Relaxed structures from a DFT study of the etch step (*Si)Si(OH)3 + OH(g) → *Si• + Si(OH)4(g) (OH• breaking the last Si-Si back bond; once the site has reacted with 2 H2O) on Si(111), with one H on each top Si atom

They can include metastable forms and reference structures, such as a clean host or a free molecule. Learned potentials proposed many of the starting structures, and made any amorphous part.

A slab (H19Si53, net moment 1 μB), relaxed in r2SCAN+rVV10 with the first 27 atoms held:
72
Lattice="11.531 0 0 -5.7655 9.9861 0 0 0 25" pbc="T T F"
H 1.922 1.11 6
H 5.766 1.11 6
H 9.609 1.11 6
H 0 4.438 6
H 3.844 4.438 6
H 7.687 4.438 6
H -1.922 7.767 6
H 1.922 7.767 6
H 5.766 7.767 6
Si 1.922 1.11 7.496
Si 5.766 1.11 7.496
Si 9.609 1.11 7.496
Si 0 4.438 7.496
Si 3.844 4.438 7.496
Si 7.687 4.438 7.496
Si -1.922 7.767 7.496
Si 1.922 7.767 7.496
Si 5.766 7.767 7.496
Si 0 0 8.28
Si 3.844 0 8.28
Si 7.687 0 8.28
Si -1.922 3.329 8.28
Si 1.922 3.329 8.28
Si 5.766 3.329 8.28
Si -3.844 6.658 8.28
Si 0 6.658 8.28
Si 3.844 6.658 8.28
Si 7.69 0.002 10.63
Si 1.92 3.325 10.63
Si 5.762 3.331 10.635
Si 9.609 3.326 10.63
Si -3.839 6.653 10.627
Si 0.003 6.656 10.627
Si 3.846 6.662 10.63
Si -5.762 9.985 10.628
Si -1.915 9.984 10.626
Si 0 2.216 11.417
Si 3.84 2.216 11.418
Si 7.684 2.221 11.419
Si -1.915 5.544 11.418
Si 1.931 5.543 11.414
Si 5.766 5.553 11.42
Si -3.837 8.873 11.405
Si 0.008 8.873 11.418
Si 3.847 8.879 11.417
Si 1.858 5.585 13.741
Si 3.809 2.13 13.766
Si -0.003 2.207 13.769
Si 7.673 2.228 13.77
Si -1.913 5.537 13.77
Si 5.826 5.626 13.768
Si -3.821 8.866 13.751
Si 0.016 8.874 13.77
Si 3.855 8.887 13.768
H 3.694 3.506 14.311
H 4.575 5.044 14.317
Si 1.898 1.063 14.535
Si 5.765 1.103 14.541
Si 9.596 1.118 14.531
Si 0.01 4.422 14.538
Si 7.693 4.443 14.543
Si -1.903 7.757 14.53
Si 1.944 7.766 14.537
Si 5.797 7.815 14.535
H 1.902 1.054 16.03
H 5.77 1.093 16.036
H 9.601 1.115 16.026
H 0.002 4.432 16.032
H 7.707 4.442 16.038
H -1.918 7.765 16.026
H 1.931 7.769 16.032
H 5.806 7.817 16.031

A slab (H23O4Si54), relaxed in r2SCAN+rVV10 with the first 27 atoms held:
81
Lattice="11.531 0 0 -5.7655 9.9861 0 0 0 27.5" pbc="T T F"
H 1.922 1.11 6
H 5.765 1.11 6
H 9.609 1.11 6
H 0 4.438 6
H 3.844 4.438 6
H 7.687 4.438 6
H -1.922 7.767 6
H 1.922 7.767 6
H 5.766 7.767 6
Si 1.922 1.11 7.496
Si 5.765 1.11 7.496
Si 9.609 1.11 7.496
Si 0 4.438 7.496
Si 3.844 4.438 7.496
Si 7.687 4.438 7.496
Si -1.922 7.767 7.496
Si 1.922 7.767 7.496
Si 5.766 7.767 7.496
Si 0 0 8.28
Si 3.844 0 8.28
Si 7.687 0 8.28
Si -1.922 3.329 8.28
Si 1.922 3.329 8.28
Si 5.766 3.329 8.28
Si -3.844 6.657 8.28
Si 0 6.657 8.28
Si 3.844 6.657 8.28
Si 7.669 0.008 10.628
Si 1.933 3.327 10.647
Si 5.76 3.34 10.627
Si 9.603 3.328 10.629
Si -3.792 6.665 10.596
Si -1.916 9.976 10.604
Si 5.747 9.985 10.605
Si 0.058 6.619 10.683
Si 3.827 6.646 10.658
Si 5.812 5.59 11.332
Si -3.86 8.889 11.348
Si -0.003 2.224 11.402
Si 3.846 2.192 11.404
Si 7.673 2.23 11.418
Si -1.897 5.542 11.437
Si -0.011 8.861 11.405
Si 3.826 8.888 11.405
Si 1.964 5.49 11.625
Si 5.76 5.677 13.643
Si 3.801 2.111 13.745
Si -0.025 2.28 13.722
Si -3.918 8.944 13.663
Si -0.073 8.886 13.743
Si 3.789 8.947 13.745
Si 7.621 2.251 13.771
Si -2.056 5.576 13.784
H 4.401 5.142 13.858
Si 1.863 5.536 14.106
H 3.811 3.525 14.167
Si 1.834 1.126 14.515
Si 5.731 1.092 14.539
Si 9.581 1.21 14.516
Si 7.546 4.473 14.53
Si -2.048 7.833 14.477
Si 5.726 7.856 14.468
Si 1.849 7.872 14.561
Si -0.227 4.94 15.083
H -0.444 3.713 15.907
H 1.797 0.908 15.988
H 5.736 1.072 16.034
H 9.605 1.181 16.011
H 7.557 4.503 16.024
H 5.78 7.819 15.968
H -2.14 7.912 15.967
H 1.868 8.135 16.026
Si 2.979 4.882 16.143
O -0.165 6.102 16.343
O 2.492 3.344 16.427
O 4.605 4.922 16.365
H 4.942 5.757 16.702
H -0.905 6.059 16.958
H 1.463 6.14 17.154
H 2.644 3.004 17.314
O 2.403 5.91 17.272

A slab (H23O4Si54, net moment 1 μB), relaxed in r2SCAN+rVV10 with the first 27 atoms held:
81
Lattice="11.531 0 0 -5.7655 9.9861 0 0 0 27.5" pbc="T T F"
H 1.922 1.11 6
H 5.765 1.11 6
H 9.609 1.11 6
H 0 4.438 6
H 3.844 4.438 6
H 7.687 4.438 6
H -1.922 7.767 6
H 1.922 7.767 6
H 5.766 7.767 6
Si 1.922 1.11 7.496
Si 5.765 1.11 7.496
Si 9.609 1.11 7.496
Si 0 4.438 7.496
Si 3.844 4.438 7.496
Si 7.687 4.438 7.496
Si -1.922 7.767 7.496
Si 1.922 7.767 7.496
Si 5.766 7.767 7.496
Si 0 0 8.28
Si 3.844 0 8.28
Si 7.687 0 8.28
Si -1.922 3.329 8.28
Si 1.922 3.329 8.28
Si 5.766 3.329 8.28
Si -3.844 6.657 8.28
Si 0 6.657 8.28
Si 3.844 6.657 8.28
Si 7.671 0.007 10.627
Si 5.761 3.339 10.627
Si 9.6 3.331 10.628
Si -3.793 6.668 10.596
Si -1.919 9.977 10.605
Si 5.743 9.98 10.603
Si 1.934 3.333 10.652
Si 0.061 6.623 10.684
Si 3.829 6.643 10.658
Si 5.816 5.587 11.332
Si -3.859 8.888 11.348
Si -0.003 2.218 11.375
Si 3.847 2.193 11.402
Si 7.675 2.227 11.418
Si -1.894 5.545 11.431
Si -0.011 8.866 11.405
Si 3.825 8.881 11.401
Si 1.967 5.496 11.632
Si 5.772 5.668 13.645
Si 3.798 2.122 13.743
Si -0.033 2.193 13.692
Si -3.924 8.941 13.668
Si -0.074 8.902 13.743
Si 3.782 8.936 13.742
Si 7.628 2.252 13.771
Si -2.049 5.591 13.778
H 4.428 5.106 13.868
Si 1.875 5.579 14.121
H 3.782 3.534 14.163
Si 1.851 1.115 14.522
Si 5.731 1.108 14.539
Si 9.571 1.174 14.512
Si 7.566 4.471 14.53
Si -2.045 7.842 14.473
Si 5.721 7.845 14.468
Si 1.849 7.89 14.563
Si -0.205 4.998 15.072
H -0.311 3.647 15.705
H 1.799 0.916 15.997
H 5.735 1.085 16.034
H 9.617 1.161 16.007
H 7.577 4.5 16.025
H 5.775 7.814 15.968
H -2.129 7.909 15.965
H 1.866 8.15 16.03
Si 2.974 4.907 16.157
O 2.502 3.36 16.431
O 4.598 4.957 16.386
O -0.213 6.04 16.414
H 4.933 5.799 16.708
H -1.016 6.039 16.945
H 1.438 6.123 17.209
H 2.686 3.008 17.306
O 2.385 5.919 17.294

A slab (H23O4Si54, net moment 1 μB), relaxed in r2SCAN+rVV10 with the first 27 atoms held:
81
Lattice="11.531 0 0 -5.7655 9.9861 0 0 0 27.5" pbc="T T F"
H 1.922 1.11 6
H 5.765 1.11 6
H 9.609 1.11 6
H 0 4.438 6
H 3.844 4.438 6
H 7.687 4.438 6
H -1.922 7.767 6
H 1.922 7.767 6
H 5.766 7.767 6
Si 1.922 1.11 7.496
Si 5.765 1.11 7.496
Si 9.609 1.11 7.496
Si 0 4.438 7.496
Si 3.844 4.438 7.496
Si 7.687 4.438 7.496
Si -1.922 7.767 7.496
Si 1.922 7.767 7.496
Si 5.766 7.767 7.496
Si 0 0 8.28
Si 3.844 0 8.28
Si 7.687 0 8.28
Si -1.922 3.329 8.28
Si 1.922 3.329 8.28
Si 5.766 3.329 8.28
Si -3.844 6.657 8.28
Si 0 6.657 8.28
Si 3.844 6.657 8.28
Si 3.851 -0.001 10.624
Si 7.691 0.004 10.632
Si 1.923 3.322 10.633
Si 5.76 3.331 10.639
Si 9.608 3.324 10.63
Si -3.837 6.654 10.622
Si 0.01 6.653 10.624
Si 3.85 6.659 10.632
Si -5.765 9.983 10.629
Si 0 2.214 11.418
Si 3.841 2.211 11.43
Si 7.682 2.222 11.427
Si -1.912 5.545 11.403
Si 1.935 5.54 11.422
Si 5.774 5.555 11.421
Si -3.836 8.874 11.397
Si 0.007 8.87 11.408
Si 3.845 8.877 11.424
Si -1.931 5.543 13.747
Si -3.82 8.871 13.74
Si 3.804 2.136 13.784
Si -0.004 2.202 13.77
Si 7.671 2.231 13.783
Si 1.861 5.585 13.752
Si 5.818 5.616 13.77
Si 0.016 8.873 13.753
Si 3.845 8.884 13.779
H 3.681 3.522 14.3
H 4.546 5.05 14.277
Si 1.895 1.06 14.547
Si 5.762 1.095 14.539
Si 9.594 1.117 14.536
Si -0.01 4.427 14.51
Si -1.904 7.758 14.515
Si 5.798 7.814 14.516
Si 7.691 4.448 14.552
Si 1.931 7.768 14.552
H 1.885 1.025 16.04
H 5.786 1.017 16.033
H 9.605 1.115 16.032
H -0.037 4.442 16.009
H 7.773 4.477 16.041
H -1.918 7.76 16.011
H 1.888 7.792 16.043
H 5.841 7.837 16.018
H 1.974 4.137 16.538
O 5.199 3.711 16.766
H 4.697 6.431 16.914
O 3.874 5.954 17.052
H 5.589 2.938 17.181
O 2.489 3.759 17.256
Si 3.951 4.407 17.554
O 4.264 4.183 19.136
H 3.53 4.286 19.743

A slab (H19Si53, net moment 1 μB), relaxed in r2SCAN+rVV10 with the first 27 atoms held:
72
Lattice="11.531 0 0 -5.7655 9.9861 0 0 0 27.5" pbc="T T F"
H 1.922 1.11 6
H 5.765 1.11 6
H 9.609 1.11 6
H 0 4.438 6
H 3.844 4.438 6
H 7.687 4.438 6
H -1.922 7.767 6
H 1.922 7.767 6
H 5.766 7.767 6
Si 1.922 1.11 7.496
Si 5.765 1.11 7.496
Si 9.609 1.11 7.496
Si 0 4.438 7.496
Si 3.844 4.438 7.496
Si 7.687 4.438 7.496
Si -1.922 7.767 7.496
Si 1.922 7.767 7.496
Si 5.766 7.767 7.496
Si 0 0 8.28
Si 3.844 0 8.28
Si 7.687 0 8.28
Si -1.922 3.329 8.28
Si 1.922 3.329 8.28
Si 5.766 3.329 8.28
Si -3.844 6.657 8.28
Si 0 6.657 8.28
Si 3.844 6.657 8.28
Si 7.689 0.002 10.63
Si 1.92 3.324 10.63
Si 5.762 3.331 10.636
Si 9.609 3.326 10.63
Si -3.838 6.653 10.627
Si 0.004 6.655 10.627
Si 3.847 6.661 10.63
Si -5.762 9.984 10.628
Si -1.914 9.984 10.627
Si 0 2.216 11.417
Si 3.84 2.216 11.42
Si 7.684 2.221 11.419
Si -1.915 5.543 11.418
Si 1.931 5.542 11.415
Si 5.767 5.554 11.419
Si -3.836 8.873 11.405
Si 0.008 8.872 11.418
Si 3.847 8.879 11.417
Si 1.859 5.582 13.742
Si 3.809 2.13 13.768
Si -0.003 2.206 13.768
Si 7.673 2.227 13.77
Si -1.915 5.535 13.769
Si 5.823 5.625 13.767
Si -3.821 8.866 13.75
Si 0.016 8.871 13.769
Si 3.855 8.885 13.769
H 3.697 3.505 14.317
H 4.567 5.047 14.31
Si 1.898 1.062 14.535
Si 5.765 1.099 14.539
Si 9.596 1.117 14.53
Si 0.009 4.421 14.537
Si 7.69 4.442 14.542
Si -1.903 7.755 14.529
Si 1.943 7.764 14.537
Si 5.797 7.814 14.534
H 1.9 1.052 16.03
H 5.771 1.087 16.035
H 9.601 1.114 16.026
H 0 4.431 16.032
H 7.706 4.442 16.037
H -1.918 7.763 16.024
H 1.93 7.767 16.031
H 5.807 7.815 16.03
